Relaxed structures: Fm-3m PbSe(110) on I41/a NbO2(100)

3 cells of PbSe(110) on 1 of NbO2(100), with [001] along [001]; the film is strained by +5.0% and −2.6% in the plane and −2.9% along its normal. The learned potential PET-MAD placed the film on the substrate, for up to three pairs of terminations. DFT then relaxed up to 6 Å on each side of the interface, with the rest of the substrate held and the rest of the film rigid, and the same atoms of each slab alone.

The strained slab of Fm-3m PbSe(110) alone (33 Pb and 33 Se atoms), relaxed in r2SCAN+rVV10:
66
Lattice="5.9858 0 0 0 13.6852 0 0 0 34.56" pbc="T T F"
Se 2.694 3.772 6.804
Se 2.756 8.333 6.801
Se 2.752 12.895 6.801
Pb 5.778 3.774 6.861
Pb 5.652 8.331 6.86
Pb 5.649 12.899 6.864
Pb 2.731 1.49 8.692
Se 5.724 1.494 8.719
Pb 2.726 6.055 8.69
Se 5.719 6.053 8.721
Pb 2.718 10.615 8.687
Se 5.721 10.614 8.712
Se 2.741 3.772 11.006
Pb 5.713 3.768 11.039
Se 2.733 8.332 11.009
Pb 5.721 8.33 11.039
Se 2.729 12.894 11.01
Pb 5.718 12.89 11.039
Pb 2.733 1.49 13.06
Se 5.726 1.49 13.06
Pb 2.733 6.052 13.06
Se 5.726 6.052 13.06
Pb 2.733 10.613 13.06
Se 5.726 10.613 13.06
Se 2.733 3.771 15.17
Pb 5.726 3.771 15.17
Se 2.733 8.332 15.17
Pb 5.726 8.332 15.17
Se 2.733 12.894 15.17
Pb 5.726 12.894 15.17
Pb 2.733 1.49 17.279
Se 5.726 1.49 17.279
Pb 2.733 6.052 17.279
Se 5.726 6.052 17.279
Pb 2.733 10.613 17.279
Se 5.726 10.613 17.279
Se 2.733 3.771 19.389
Pb 5.726 3.771 19.389
Se 2.733 8.332 19.389
Pb 5.726 8.332 19.389
Se 2.733 12.894 19.389
Pb 5.726 12.894 19.389
Pb 2.733 1.49 21.499
Se 5.726 1.49 21.499
Pb 2.733 6.052 21.499
Se 5.726 6.052 21.499
Pb 2.733 10.613 21.499
Se 5.726 10.613 21.499
Se 2.74 3.772 23.523
Pb 5.724 3.774 23.515
Se 2.74 8.334 23.523
Pb 5.724 8.336 23.515
Se 2.74 12.895 23.523
Pb 5.724 12.897 23.515
Se 5.727 1.494 25.831
Se 5.727 6.055 25.831
Se 5.727 10.617 25.831
Pb 2.735 1.493 25.877
Pb 2.735 6.054 25.877
Pb 2.735 10.616 25.877
Se 2.737 3.775 27.739
Pb 5.724 3.779 27.683
Se 2.737 8.337 27.739
Pb 5.724 8.34 27.683
Se 2.737 12.899 27.739
Pb 5.724 12.902 27.683

The interface (64 Nb, 128 O, 33 Pb and 33 Se atoms), relaxed in r2SCAN+rVV10:
258
Lattice="5.9858 0 0 0 13.6852 0 0 0 64" pbc="T T F"
O 2.233 5.157 7.216
O 5.246 5.159 7.18
O 2.253 11.996 7.216
O 5.226 12.002 7.18
O 0.7 0.311 8.24
O 3.791 7.154 8.241
O 3.783 0.438 8.337
O 0.696 3.177 8.27
Nb 3.761 5 8.339
O 0.705 7.281 8.338
O 3.791 10.02 8.271
Nb 0.722 11.843 8.338
O 3.759 3.042 8.37
Nb 0.733 5.329 8.399
O 0.723 9.885 8.372
Nb 3.751 12.172 8.4
Nb 2.052 1.737 8.678
Nb 2.44 8.581 8.673
Nb 5.388 1.738 8.85
Nb 5.089 8.579 8.856
O 5.229 5.137 9.8
O 2.248 5.172 9.815
O 2.238 12.019 9.815
O 5.244 11.978 9.8
O 2.506 1.6 10.473
O 1.983 8.455 10.47
O 5.174 1.679 10.66
O 5.3 8.516 10.665
O 0.76 3.716 11.847
O 3.723 10.561 11.845
Nb 0.946 1.758 11.888
O 3.784 3.545 11.89
Nb 2.452 5.073 11.861
O 0.725 6.392 11.898
O 3.836 6.625 11.899
Nb 3.54 8.605 11.886
O 0.708 10.391 11.891
Nb 2.036 11.924 11.861
O 3.765 13.233 11.899
O 0.636 13.468 11.9
Nb 3.626 1.474 12.075
Nb 5.11 5.058 12.072
Nb 0.864 8.317 12.073
Nb 5.362 11.897 12.073
O 5.222 1.717 13.301
O 5.253 8.56 13.301
O 2.31 1.705 13.489
O 2.179 8.548 13.489
O 2.179 5.137 13.827
O 2.31 11.98 13.827
O 5.253 5.126 14.015
O 5.222 11.968 14.015
Nb 5.391 1.716 15.22
Nb 5.084 8.559 15.22
O 0.683 0.169 15.363
O 3.756 0.357 15.375
O 3.749 3.09 15.372
O 0.698 3.247 15.367
Nb 3.562 5.001 15.369
Nb 0.902 5.28 15.374
O 3.807 7.011 15.363
O 0.733 7.2 15.375
O 0.74 9.933 15.372
O 3.792 10.089 15.367
Nb 0.927 11.843 15.369
Nb 3.587 12.123 15.374
Nb 2.066 1.711 15.5
Nb 2.424 8.554 15.5
O 5.246 5.128 16.748
O 5.229 11.971 16.748
O 2.194 5.133 16.905
O 2.295 11.976 16.905
O 5.187 1.71 17.254
O 5.288 8.552 17.254
O 2.253 1.714 17.411
O 2.236 8.557 17.411
Nb 5.059 5.131 18.659
Nb 5.416 11.974 18.659
Nb 3.895 1.562 18.784
Nb 0.569 1.842 18.789
O 3.69 3.596 18.791
O 0.756 3.753 18.786
O 0.763 6.486 18.784
O 3.676 6.674 18.795
Nb 0.595 8.405 18.784
Nb 3.92 8.685 18.789
O 0.799 10.439 18.791
O 3.733 10.595 18.786
O 3.726 13.328 18.784
O 0.814 13.516 18.795
Nb 2.398 5.126 18.938
Nb 2.091 11.969 18.938
O 2.26 1.717 20.144
O 2.229 8.56 20.144
O 5.172 1.705 20.332
O 5.303 8.548 20.332
O 5.303 5.137 20.669
O 5.172 11.98 20.669
O 2.229 5.126 20.858
O 2.26 11.968 20.858
Nb 2.091 1.716 22.063
Nb 2.398 8.559 22.063
O 0.814 0.169 22.206
O 3.726 0.357 22.218
O 3.733 3.09 22.215
O 0.799 3.247 22.21
Nb 3.92 5.001 22.212
Nb 0.595 5.28 22.217
O 3.676 7.011 22.206
O 0.763 7.2 22.218
O 0.756 9.933 22.215
O 3.69 10.089 22.21
Nb 0.569 11.843 22.212
Nb 3.895 12.123 22.217
Nb 5.416 1.711 22.343
Nb 5.059 8.554 22.343
O 2.236 5.128 23.59
O 2.253 11.971 23.59
O 5.288 5.133 23.747
O 5.187 11.976 23.747
O 2.295 1.71 24.096
O 2.194 8.552 24.096
O 5.229 1.714 24.253
O 5.246 8.557 24.253
Nb 2.424 5.131 25.501
Nb 2.066 11.974 25.501
Nb 3.587 1.562 25.627
Nb 0.927 1.842 25.632
O 3.792 3.596 25.634
O 0.74 3.753 25.629
O 0.733 6.486 25.626
O 3.807 6.674 25.638
Nb 0.902 8.405 25.627
Nb 3.562 8.685 25.632
O 0.698 10.439 25.634
O 3.749 10.595 25.629
O 3.756 13.328 25.626
O 0.683 13.516 25.638
Nb 5.084 5.126 25.781
Nb 5.391 11.969 25.781
O 5.222 1.717 26.986
O 5.253 8.56 26.986
O 2.31 1.705 27.174
O 2.179 8.548 27.174
O 2.179 5.137 27.512
O 2.31 11.98 27.512
O 5.253 5.126 27.7
O 5.222 11.968 27.7
Nb 5.366 1.71 28.907
Nb 3.555 5.018 29.018
Nb 0.905 5.287 29.039
O 3.798 6.961 29.047
Nb 5.07 8.553 29.023
Nb 0.931 11.831 29.013
O 0.675 0.185 29.064
O 3.775 0.376 29.122
Nb 2.076 1.703 29.141
O 3.758 3.051 29.111
O 0.691 3.22 29.116
O 0.739 7.171 29.072
O 0.736 9.943 29.071
O 3.82 10.158 29.067
Nb 3.568 12.089 29.056
Nb 2.445 8.562 29.165
O 5.22 5.112 30.39
O 5.281 12.001 30.396
O 2.206 5.072 30.577
O 2.224 12.027 30.609
O 2.253 1.642 31.148
O 5.325 1.667 31.129
O 2.055 8.547 31.133
O 5.485 8.524 31.083
Nb 3.796 8.712 32.046
Nb 5.105 5.11 32.227
Nb 5.38 11.969 32.222
O 3.767 6.661 32.334
Nb 3.922 1.558 32.449
O 3.77 3.568 32.369
O 3.734 10.643 32.437
O 0.708 3.796 32.648
Nb 2.47 5.116 32.553
O 0.689 10.468 32.625
Nb 2.041 11.959 32.6
O 3.745 13.262 32.641
O 0.686 13.478 32.592
Nb 0.908 1.83 32.691
O 0.731 6.406 32.694
Nb 0.789 8.374 32.771
O 2.442 8.555 33.648
O 5.123 8.567 33.648
O 2.389 1.714 33.77
O 5.288 1.723 33.796
Se 2.888 4.856 35.124
Se 1.778 12.123 35.344
Pb 3.811 7.741 35.571
Pb 4.561 12.508 35.729
Pb 5.252 3.538 35.918
Se 0.987 7.823 36.234
Se 4.603 1.131 37.531
Pb 1.483 10.191 37.635
Se 4.539 10.444 37.708
Pb 1.655 0.96 37.879
Pb 1.644 5.75 37.983
Se 4.709 5.476 38.076
Se 1.653 3.096 39.907
Se 1.633 12.606 39.884
Pb 4.646 3.292 40.049
Pb 4.721 7.833 39.986
Pb 4.626 12.367 40.023
Se 1.75 7.873 40.077
Pb 1.685 1.021 42.097
Se 4.678 1.021 42.097
Pb 1.685 5.583 42.097
Se 4.678 5.583 42.097
Pb 1.685 10.144 42.097
Se 4.678 10.144 42.097
Se 1.685 3.302 44.207
Pb 4.678 3.302 44.207
Se 1.685 7.863 44.207
Pb 4.678 7.863 44.207
Se 1.685 12.425 44.207
Pb 4.678 12.425 44.207
Pb 1.685 1.021 46.316
Se 4.678 1.021 46.316
Pb 1.685 5.583 46.316
Se 4.678 5.583 46.316
Pb 1.685 10.144 46.316
Se 4.678 10.144 46.316
Se 1.685 3.302 48.426
Pb 4.678 3.302 48.426
Se 1.685 7.863 48.426
Pb 4.678 7.863 48.426
Se 1.685 12.425 48.426
Pb 4.678 12.425 48.426
Pb 1.685 1.021 50.536
Se 4.678 1.021 50.536
Pb 1.685 5.583 50.536
Se 4.678 5.583 50.536
Pb 1.685 10.144 50.536
Se 4.678 10.144 50.536
Se 1.691 3.303 52.56
Pb 4.676 3.305 52.552
Se 1.691 7.865 52.56
Pb 4.676 7.867 52.552
Se 1.691 12.426 52.56
Pb 4.676 12.428 52.552
Pb 1.686 1.024 54.914
Se 4.679 1.025 54.869
Pb 1.686 5.585 54.914
Se 4.679 5.586 54.869
Pb 1.686 10.147 54.914
Se 4.679 10.148 54.869
Pb 4.676 3.31 56.72
Pb 4.676 7.871 56.72
Pb 4.676 12.433 56.72
Se 1.689 3.306 56.776
Se 1.689 7.868 56.776
Se 1.689 12.43 56.776
